Relaxed structures from a DFT study of Cl substituting for Ti at the coincidence interface of C54 TiSi2(001) with Ru(0001)

They can include metastable forms and reference structures, such as a clean host or a free molecule. Learned potentials proposed many of the starting structures, and made any amorphous part.

A periodic cell (ClRu48Si56Ti27), relaxed in r2SCAN with the first 24 atoms held:
132
Lattice="9.5153 0 0 4.7153 8.2648 0 -1.969 -2.0813 23.2306" pbc="T T T"
Ru 2.445 -1.379 18.909
Ru 7.202 -1.379 18.909
Ru 4.803 2.753 18.909
Ru 9.56 2.753 18.909
Ru 0.071 0.02 18.952
Ru 4.828 0.02 18.952
Ru 2.451 1.391 18.99
Ru 7.209 1.391 18.99
Ru 2.429 4.152 18.952
Ru 7.186 4.152 18.952
Ru 4.808 5.523 18.99
Ru 9.566 5.523 18.99
Si -0.658 -1.303 20.881
Si 4.1 -1.303 20.881
Si 1.756 -0.006 20.886
Si 6.514 -0.006 20.886
Si 1.7 2.829 20.881
Si 6.458 2.829 20.881
Si 4.114 4.127 20.886
Si 8.872 4.127 20.886
Ti 4.128 1.396 21.057
Ti 8.885 1.396 21.057
Ti 6.485 5.529 21.057
Ti 11.243 5.529 21.057
Si 0.184 0.095 2.021
Si 4.942 0.093 2.022
Ti 2.599 1.489 2.034
Ti 7.358 1.487 2.03
Si 5.014 2.883 2.023
Si 9.77 2.885 2.03
Si 2.542 4.229 2.019
Si 7.301 4.227 2.021
Ti 4.956 5.621 2.027
Ti 9.714 5.621 2.035
Si 7.369 7.016 2.027
Si 12.126 7.017 2.026
Ti 3.772 3.545 4.146
Si 3.733 6.292 4.149
Si 3.823 0.813 4.16
Si 8.58 0.817 4.159
Si 6.128 2.15 4.152
Si 1.369 2.158 4.164
Ti 8.527 3.549 4.159
Si 6.172 4.946 4.15
Si 10.933 4.94 4.158
Si 8.489 6.295 4.158
Ti 6.135 7.69 4.154
Ti 10.889 7.683 4.157
Si 1.445 0.822 6.292
Si 6.202 0.833 6.284
Si 8.511 2.136 6.291
Si 3.749 2.152 6.292
Ti 6.157 3.552 6.265
Ti 10.925 3.556 6.299
Si 8.553 4.95 6.283
Si 3.811 4.957 6.267
Si 6.107 6.278 6.284
Si 10.862 6.286 6.278
Ti 8.5 7.686 6.295
Ti 13.273 7.676 6.28
Si 7.343 0.045 8.405
Si 2.542 0.057 8.423
Si 2.681 2.943 8.438
Si 7.344 2.891 8.414
Si 9.676 4.174 8.408
Si 4.919 4.27 8.373
Ti 12.037 5.602 8.414
Si 4.992 6.945 8.409
Si 9.732 7.038 8.409
Ti 9.724 1.435 8.458
Ti 4.983 1.516 8.453
Ti 7.372 5.615 8.451
Ti 7.289 1.448 10.479
Ti 2.528 1.5 10.499
Ti 9.593 5.611 10.485
Si 4.875 0.082 10.666
Si 0.138 0.258 10.71
Si 4.924 2.579 10.734
Si 9.632 2.788 10.68
Si 7.376 4.121 10.656
Si 2.266 4.153 10.663
Si 11.86 7.002 10.651
Si 7.385 7.054 10.656
Cl 4.815 5.531 11.018
Ru 3.955 4.037 12.49
Ru 3.947 6.99 12.536
Ru 1.669 0.01 12.575
Ru 6.395 0.023 12.613
Ru 1.616 2.742 12.648
Ru 6.425 2.757 12.617
Ru 8.796 4.143 12.629
Ru 6.478 5.515 12.595
Ru 4.014 1.341 12.694
Ru 8.771 1.408 12.699
Ru 11.116 5.517 12.657
Ru 8.781 6.893 12.655
Ru 0.064 0.002 14.74
Ru 4.799 2.767 14.73
Ru 2.441 4.137 14.738
Ru 7.186 4.16 14.737
Ru 4.795 5.515 14.701
Ru 7.169 6.88 14.739
Ru 11.939 6.899 14.732
Ru 4.83 0.009 14.782
Ru 2.426 1.381 14.757
Ru 7.183 1.386 14.757
Ru 9.566 2.758 14.781
Ru 9.564 5.516 14.751
Ru -0.715 -1.377 16.802
Ru 4.037 -1.377 16.819
Ru 1.659 0.004 16.817
Ru 6.428 -0.001 16.818
Ru 4.019 1.39 16.84
Ru 8.778 1.371 16.842
Ru 1.649 2.769 16.82
Ru 6.397 2.766 16.818
Ru 4.022 4.142 16.8
Ru 8.768 4.144 16.817
Ru 6.373 5.515 16.829
Ru 11.14 5.513 16.842
Si 0.575 -1.974 23.142
Si 5.334 -1.972 23.139
Ti 2.998 -0.589 23.098
Ti 7.756 -0.588 23.1
Si 0.664 0.79 23.13
Si 5.42 0.791 23.13
Si 2.933 2.158 23.139
Si 7.69 2.158 23.143
Ti 5.355 3.543 23.098
Ti 10.114 3.544 23.098
Si 3.021 4.925 23.13
Si 7.778 4.922 23.131

A periodic cell (ClRu48Si56Ti27), relaxed in r2SCAN with the first 24 atoms held:
132
Lattice="9.5153 0 0 4.7153 8.2648 0 -1.969 -2.0813 23.2306" pbc="T T T"
Ru 2.445 -1.379 18.909
Ru 7.202 -1.379 18.909
Ru 4.803 2.753 18.909
Ru 9.56 2.753 18.909
Ru 0.071 0.02 18.952
Ru 4.828 0.02 18.952
Ru 2.451 1.391 18.99
Ru 7.209 1.391 18.99
Ru 2.429 4.152 18.952
Ru 7.186 4.152 18.952
Ru 4.808 5.523 18.99
Ru 9.566 5.523 18.99
Si -0.658 -1.303 20.881
Si 4.1 -1.303 20.881
Si 1.756 -0.006 20.886
Si 6.514 -0.006 20.886
Si 1.7 2.829 20.881
Si 6.458 2.829 20.881
Si 4.114 4.127 20.886
Si 8.872 4.127 20.886
Ti 4.128 1.396 21.057
Ti 8.885 1.396 21.057
Ti 6.485 5.529 21.057
Ti 11.243 5.529 21.057
Si 0.202 0.094 2.012
Si 4.945 0.11 2.01
Ti 2.605 1.495 2.024
Ti 7.375 1.491 2.01
Si 5.015 2.894 2.016
Si 9.783 2.893 2.029
Si 2.553 4.229 2.021
Si 7.321 4.227 2.013
Ti 4.971 5.624 2.024
Ti 9.732 5.629 2.026
Si 7.381 7.024 2.017
Si 12.146 7.023 2.007
Si 3.837 0.846 4.15
Si 8.594 0.815 4.14
Si 6.144 2.172 4.115
Si 6.184 4.945 4.133
Si 10.947 4.945 4.147
Si 3.747 6.312 4.142
Si 8.505 6.293 4.136
Ti 10.9 7.688 4.112
Si 1.39 2.161 4.159
Ti 8.541 3.547 4.171
Ti 3.786 3.552 4.161
Ti 6.157 7.7 4.153
Si 6.152 0.877 6.178
Ti 8.523 7.671 6.239
Ti 8.551 -0.559 6.289
Si 1.503 0.844 6.284
Si 8.449 2.073 6.301
Ti 6.22 3.589 6.26
Ti 10.976 3.559 6.271
Si 3.81 4.982 6.253
Si 8.62 4.97 6.291
Si 6.126 6.277 6.253
Si 10.919 6.33 6.257
Si 3.909 2.134 6.366
Si 4.894 4.254 8.344
Si 9.652 6.83 8.31
Si 2.63 0.076 8.392
Si 2.671 2.911 8.435
Si 7.712 3.085 8.412
Si 9.826 4.219 8.413
Ti 7.311 5.587 8.449
Ti 12.11 5.622 8.446
Si 5.158 7.018 8.374
Ti 9.801 1.508 8.458
Si 7.825 -0.139 8.636
Cl 5.751 1.284 8.983
Ti 2.483 1.476 10.514
Ti 4.883 5.599 10.473
Ti 9.664 5.66 10.48
Ti 7.463 1.556 10.585
Si 0.182 0.068 10.689
Si 9.745 2.877 10.672
Si 2.472 4.284 10.702
Si 7.239 4.265 10.694
Si 7.248 6.88 10.7
Si 12.032 6.91 10.73
Si 4.709 -0.072 10.799
Si 4.711 2.972 10.771
Ru 6.398 0.004 12.539
Ru 1.672 0.009 12.588
Ru 4.024 1.398 12.591
Ru 1.65 2.764 12.622
Ru 6.374 2.772 12.564
Ru 8.783 4.147 12.571
Ru 4.02 6.892 12.622
Ru 8.795 1.365 12.658
Ru 3.982 4.208 12.673
Ru 6.352 5.518 12.669
Ru 11.108 5.499 12.686
Ru 8.729 6.834 12.697
Ru 4.825 0.015 14.747
Ru 2.447 1.383 14.716
Ru 7.174 1.384 14.713
Ru 4.809 2.754 14.749
Ru 7.179 4.133 14.744
Ru 11.915 6.9 14.744
Ru 0.073 0.009 14.768
Ru 9.565 2.758 14.755
Ru 2.41 4.142 14.784
Ru 4.794 5.533 14.767
Ru 9.547 5.495 14.767
Ru 7.147 6.886 14.777
Ru -0.724 -1.365 16.824
Ru 4.04 -1.369 16.819
Ru 1.662 0.015 16.823
Ru 6.417 0.012 16.813
Ru 4.02 1.381 16.841
Ru 8.767 1.381 16.837
Ru 1.64 2.749 16.823
Ru 6.397 2.756 16.813
Ru 4.017 4.137 16.82
Ru 8.768 4.132 16.823
Ru 6.375 5.505 16.849
Ru 11.13 5.52 16.848
Si 0.582 -1.967 23.136
Si 5.339 -1.969 23.13
Ti 3.002 -0.582 23.092
Ti 7.761 -0.583 23.096
Si 0.668 0.798 23.127
Si 5.428 0.797 23.122
Si 2.937 2.166 23.133
Si 7.695 2.162 23.14
Ti 5.361 3.548 23.095
Ti 10.118 3.545 23.093
Si 3.028 4.925 23.122
Si 7.782 4.928 23.122

A periodic cell (ClRu48Si56Ti27), relaxed in r2SCAN with the first 24 atoms held:
132
Lattice="9.5153 0 0 4.7153 8.2648 0 -1.969 -2.0813 23.2306" pbc="T T T"
Ru 2.445 -1.379 18.909
Ru 7.202 -1.379 18.909
Ru 4.803 2.753 18.909
Ru 9.56 2.753 18.909
Ru 0.071 0.02 18.952
Ru 4.828 0.02 18.952
Ru 2.451 1.391 18.99
Ru 7.209 1.391 18.99
Ru 2.429 4.152 18.952
Ru 7.186 4.152 18.952
Ru 4.808 5.523 18.99
Ru 9.566 5.523 18.99
Si -0.658 -1.303 20.881
Si 4.1 -1.303 20.881
Si 1.756 -0.006 20.886
Si 6.514 -0.006 20.886
Si 1.7 2.829 20.881
Si 6.458 2.829 20.881
Si 4.114 4.127 20.886
Si 8.872 4.127 20.886
Ti 4.128 1.396 21.057
Ti 8.885 1.396 21.057
Ti 6.485 5.529 21.057
Ti 11.243 5.529 21.057
Si 0.202 0.084 2.015
Si 4.964 0.08 2.026
Ti 2.62 1.476 2.034
Ti 7.379 1.475 2.028
Si 5.032 2.872 2.024
Si 9.793 2.874 2.029
Si 2.563 4.215 2.024
Si 7.331 4.21 2.008
Ti 4.975 5.611 2.02
Ti 9.739 5.609 2.033
Si 7.391 7 2.019
Si 12.148 7.007 2.029
Si 6.148 2.124 4.144
Si 6.193 4.906 4.114
Ti 6.161 7.678 4.135
Si 3.846 0.8 4.161
Si 8.606 0.797 4.16
Si 1.388 2.14 4.162
Ti 3.793 3.529 4.156
Ti 8.551 3.528 4.155
Si 10.957 4.922 4.166
Si 3.756 6.27 4.154
Si 8.517 6.277 4.152
Ti 10.914 7.662 4.164
Ti 6.205 3.524 6.241
Si 6.164 6.214 6.2
Si 1.482 0.802 6.29
Si 6.224 0.816 6.286
Si 3.779 2.136 6.31
Si 8.541 2.115 6.296
Ti 10.956 3.529 6.301
Si 3.856 4.941 6.299
Si 8.604 4.93 6.271
Si 10.894 6.259 6.3
Ti 8.525 7.665 6.287
Ti 13.293 7.654 6.285
Si 5.182 7.04 8.259
Si 2.621 0.044 8.447
Si 7.351 0.064 8.416
Si 7.388 2.898 8.424
Si 5.031 4.172 8.355
Si 9.715 4.17 8.399
Ti 7.388 5.606 8.42
Si 9.756 7.021 8.404
Ti 9.766 1.428 8.474
Ti 5.018 1.489 8.47
Si 2.712 2.941 8.463
Ti 12.107 5.61 8.483
Cl 4.321 5.987 10.281
Ti 2.523 1.458 10.512
Ti 7.271 1.48 10.498
Ti 9.642 5.583 10.473
Si 4.819 0.116 10.695
Si 4.891 2.731 10.725
Si 9.635 2.852 10.674
Si 2.341 4.093 10.747
Si 7.234 4.251 10.685
Si 7.334 6.91 10.71
Si 11.694 7.1 10.707
Si 0.136 0.378 10.773
Ru 3.984 6.903 12.506
Ru 1.662 -0.002 12.58
Ru 6.404 2.786 12.609
Ru 4.011 4.131 12.583
Ru 8.773 4.157 12.601
Ru 6.369 5.529 12.633
Ru 8.781 6.895 12.646
Ru 6.38 0.073 12.663
Ru 4.004 1.374 12.684
Ru 8.751 1.432 12.719
Ru 1.614 2.736 12.654
Ru 11.13 5.526 12.65
Ru 0.055 0 14.726
Ru 4.794 2.777 14.744
Ru 2.429 4.147 14.749
Ru 7.176 4.176 14.742
Ru 4.778 5.533 14.705
Ru 9.559 5.518 14.737
Ru 7.159 6.885 14.74
Ru 11.934 6.907 14.728
Ru 4.815 0.024 14.782
Ru 2.424 1.38 14.753
Ru 7.175 1.405 14.769
Ru 9.557 2.779 14.78
Ru -0.719 -1.372 16.805
Ru 4.037 -1.374 16.821
Ru 1.654 0.005 16.812
Ru 6.419 0.004 16.822
Ru 4.013 1.39 16.848
Ru 8.778 1.377 16.84
Ru 1.641 2.767 16.82
Ru 6.39 2.778 16.812
Ru 4.02 4.154 16.809
Ru 8.768 4.152 16.824
Ru 6.362 5.523 16.833
Ru 11.135 5.517 16.837
Si 0.582 -1.982 23.143
Si 5.337 -1.984 23.142
Ti 3.003 -0.6 23.098
Ti 7.761 -0.596 23.098
Si 0.669 0.782 23.129
Si 5.424 0.777 23.123
Si 2.938 2.147 23.14
Si 7.696 2.149 23.145
Ti 5.36 3.533 23.095
Ti 10.12 3.535 23.1
Si 3.026 4.916 23.124
Si 7.783 4.912 23.128

A slab (ClRu48Si56Ti27), relaxed in r2SCAN with the first 24 atoms held:
132
Lattice="9.5153 0 0 4.7153 8.2648 0 0 0 34.15" pbc="T T F"
Ru 4.803 2.753 12.722
Ru 9.56 2.753 12.722
Ru 7.16 6.886 12.722
Ru 11.917 6.886 12.722
Ru 0.071 0.02 12.765
Ru 4.828 0.02 12.765
Ru 2.451 1.391 12.802
Ru 7.209 1.391 12.802
Ru 2.429 4.152 12.765
Ru 7.186 4.152 12.765
Ru 4.808 5.523 12.802
Ru 9.566 5.523 12.802
Si 1.7 2.829 14.694
Si 6.458 2.829 14.694
Si 4.114 4.127 14.698
Si 8.872 4.127 14.698
Si 4.057 6.962 14.694
Si 8.815 6.962 14.694
Si 6.471 8.259 14.698
Si 11.229 8.259 14.698
Ti 4.128 1.396 14.869
Ti 8.885 1.396 14.869
Ti 6.485 5.529 14.869
Ti 11.243 5.529 14.869
Ru 1.663 0.004 6.504
Ru 6.421 0.004 6.504
Ru 4.032 1.383 6.506
Ru 8.79 1.383 6.506
Ru 1.649 2.764 6.504
Ru 6.407 2.764 6.504
Ru 4.021 4.136 6.504
Ru 8.778 4.136 6.504
Ru 6.39 5.515 6.506
Ru 11.147 5.515 6.506
Ru 4.007 6.897 6.504
Ru 8.765 6.897 6.504
Ru 0.073 0.011 8.526
Ru 4.831 0.011 8.525
Ru 2.445 1.387 8.525
Ru 7.203 1.387 8.525
Ru 4.816 2.761 8.523
Ru 9.574 2.761 8.523
Ru 2.431 4.144 8.525
Ru 7.188 4.144 8.526
Ru 4.803 5.519 8.525
Ru 9.561 5.519 8.524
Ru 7.174 6.894 8.523
Ru 11.932 6.894 8.523
Ru 1.664 0.004 10.619
Ru 6.421 0.004 10.619
Ru 4.027 1.385 10.638
Ru 8.784 1.385 10.639
Ru 1.638 2.765 10.62
Ru 6.396 2.765 10.62
Ru 4.021 4.136 10.619
Ru 8.779 4.136 10.619
Ru 6.384 5.517 10.639
Ru 11.142 5.517 10.639
Ru 3.997 6.897 10.62
Ru 8.754 6.897 10.619
Si 0.668 0.799 16.945
Si 5.425 0.8 16.944
Ti 5.36 3.553 16.916
Ti 10.118 3.552 16.914
Si 3.025 4.931 16.945
Si 7.782 4.93 16.946
Ti 7.718 7.683 16.916
Ti 12.476 7.684 16.916
Si 2.936 2.167 16.956
Si 7.694 2.168 16.956
Si 5.293 6.297 16.957
Si 10.052 6.297 16.957
Si 3.047 0.81 19.078
Si 7.804 0.811 19.078
Si 5.333 2.155 19.075
Si 10.088 2.155 19.074
Ti 2.993 3.548 19.085
Ti 7.749 3.547 19.087
Si 5.412 4.944 19.082
Si 10.165 4.944 19.077
Si 7.698 6.286 19.073
Si 12.456 6.287 19.072
Ti 5.353 7.679 19.081
Ti 10.11 7.68 19.078
Si 4.17 0.093 21.201
Si 8.929 0.099 21.203
Ti 1.81 1.483 21.206
Ti 6.568 1.49 21.207
Si 4.221 2.88 21.215
Si 8.98 2.887 21.227
Si 6.517 4.213 21.231
Si 11.271 4.211 21.213
Ti 4.167 5.607 21.211
Ti 8.93 5.604 21.21
Si 6.573 6.992 21.209
Si 11.33 7.001 21.204
Si 1.8 0.092 23.306
Si 6.549 0.099 23.308
Ti 4.186 1.485 23.342
Ti 11.318 5.604 23.34
Si 4.177 7.007 23.304
Si 8.944 6.993 23.315
Ti 8.922 1.486 23.351
Si 1.836 2.882 23.354
Si 6.615 2.89 23.378
Si 4.154 4.214 23.367
Si 8.886 4.21 23.388
Ti 6.583 5.611 23.367
Si 0.648 0.778 25.418
Si 5.428 0.797 25.43
Si 5.331 6.345 25.407
Si 10.144 6.386 25.389
Ti 7.714 7.646 25.421
Ti 12.491 7.707 25.424
Si 2.982 2.129 25.511
Ti 5.331 3.531 25.539
Ti 10.162 3.543 25.534
Si 2.987 4.942 25.548
Si 7.765 2.256 25.636
Si 7.704 4.792 25.653
Si 9.619 5.173 27.388
Si 5.24 1.911 27.55
Si 10.025 1.953 27.504
Si 5.156 5.187 27.482
Si 2.974 0.731 27.593
Si 7.73 0.775 27.617
Si 12.367 6.355 27.616
Ti 5.324 7.696 27.585
Ti 10.102 7.665 27.59
Si 7.551 6.42 27.682
Ti 3.027 3.51 27.753
Cl 2.792 3.561 29.998

A slab (ClRu48Si56Ti27), relaxed in r2SCAN with the first 24 atoms held:
132
Lattice="9.5153 0 0 4.7153 8.2648 0 0 0 34.15" pbc="T T F"
Ru 4.803 2.753 12.722
Ru 9.56 2.753 12.722
Ru 7.16 6.886 12.722
Ru 11.917 6.886 12.722
Ru 0.071 0.02 12.765
Ru 4.828 0.02 12.765
Ru 2.451 1.391 12.802
Ru 7.209 1.391 12.802
Ru 2.429 4.152 12.765
Ru 7.186 4.152 12.765
Ru 4.808 5.523 12.802
Ru 9.566 5.523 12.802
Si 1.7 2.829 14.694
Si 6.458 2.829 14.694
Si 4.114 4.127 14.698
Si 8.872 4.127 14.698
Si 4.057 6.962 14.694
Si 8.815 6.962 14.694
Si 6.471 8.259 14.698
Si 11.229 8.259 14.698
Ti 4.128 1.396 14.869
Ti 8.885 1.396 14.869
Ti 6.485 5.529 14.869
Ti 11.243 5.529 14.869
Cl 4.804 5.512 4.582
Ru 1.688 0.049 6.507
Ru 6.395 0.013 6.507
Ru 4.04 1.357 6.508
Ru 8.793 1.409 6.508
Ru 6.435 2.72 6.505
Ru 1.622 2.759 6.507
Ru 4.018 4.143 6.493
Ru 8.796 4.115 6.506
Ru 6.385 5.518 6.494
Ru 11.098 5.516 6.508
Ru 4.008 6.891 6.491
Ru 8.78 6.915 6.507
Ru 0.072 0.019 8.52
Ru 4.829 0.012 8.531
Ru 2.444 1.387 8.526
Ru 7.201 1.389 8.527
Ru 4.816 2.755 8.517
Ru 9.572 2.762 8.528
Ru 2.425 4.138 8.52
Ru 7.193 4.143 8.518
Ru 4.802 5.52 8.543
Ru 9.563 5.52 8.526
Ru 7.179 6.894 8.516
Ru 11.926 6.9 8.515
Ru 1.664 0.001 10.623
Ru 6.427 -0.001 10.62
Ru 4.026 1.393 10.639
Ru 8.785 1.379 10.639
Ru 1.642 2.768 10.62
Ru 6.397 2.768 10.624
Ru 4.019 4.134 10.612
Ru 8.773 4.14 10.62
Ru 6.386 5.516 10.633
Ru 11.145 5.516 10.641
Ru 3.993 6.902 10.613
Ru 8.749 6.894 10.62
Si 0.666 0.8 16.945
Si 5.425 0.798 16.946
Ti 5.361 3.551 16.915
Ti 10.116 3.553 16.917
Si 3.024 4.93 16.946
Si 7.783 4.933 16.947
Ti 7.717 7.686 16.917
Ti 12.475 7.683 16.915
Si 2.936 2.167 16.958
Si 7.693 2.166 16.956
Si 5.293 6.297 16.957
Si 10.05 6.297 16.958
Si 3.045 0.812 19.082
Si 7.804 0.809 19.076
Si 5.328 2.155 19.074
Si 10.094 2.154 19.073
Ti 2.992 3.547 19.087
Ti 7.749 3.547 19.084
Si 5.406 4.943 19.077
Si 10.168 4.943 19.084
Si 7.694 6.287 19.073
Si 12.453 6.287 19.073
Ti 5.35 7.68 19.08
Ti 10.107 7.679 19.085
Si 4.169 0.098 21.213
Si 8.924 0.089 21.202
Ti 1.806 1.484 21.214
Ti 6.567 1.482 21.204
Si 4.218 2.882 21.229
Si 8.975 2.876 21.211
Si 6.519 4.213 21.21
Si 11.279 4.212 21.228
Ti 4.17 5.604 21.207
Ti 8.924 5.612 21.212
Si 6.57 7.004 21.207
Si 11.327 6.994 21.212
Si 1.801 0.09 23.332
Si 6.55 0.087 23.307
Ti 8.949 1.477 23.335
Si 6.587 2.873 23.346
Si 8.917 4.211 23.341
Ti 6.545 5.606 23.335
Si 4.187 7 23.31
Si 8.928 7.011 23.322
Ti 4.167 1.487 23.362
Si 1.853 2.889 23.375
Si 4.124 4.206 23.378
Ti 11.334 5.609 23.364
Si 0.673 0.793 25.439
Si 5.385 0.762 25.438
Si 5.309 6.312 25.424
Si 10.088 6.32 25.435
Ti 12.468 7.638 25.419
Si 7.733 2.1 25.479
Ti 10.074 3.533 25.522
Ti 5.421 3.556 25.521
Si 7.762 4.943 25.459
Ti 7.73 7.699 25.482
Si 3.008 2.312 25.619
Si 2.98 4.832 25.662
Si 5.38 1.944 27.541
Si 10.133 5.142 27.532
Si 5.408 5.151 27.542
Si 7.756 0.7 27.611
Si 3.014 0.926 27.593
Si 9.981 1.944 27.568
Ti 7.724 3.518 27.559
Si 7.733 6.192 27.579
Ti 5.385 7.675 27.586
Ti 10.077 7.673 27.599
Si 12.465 6.403 27.665
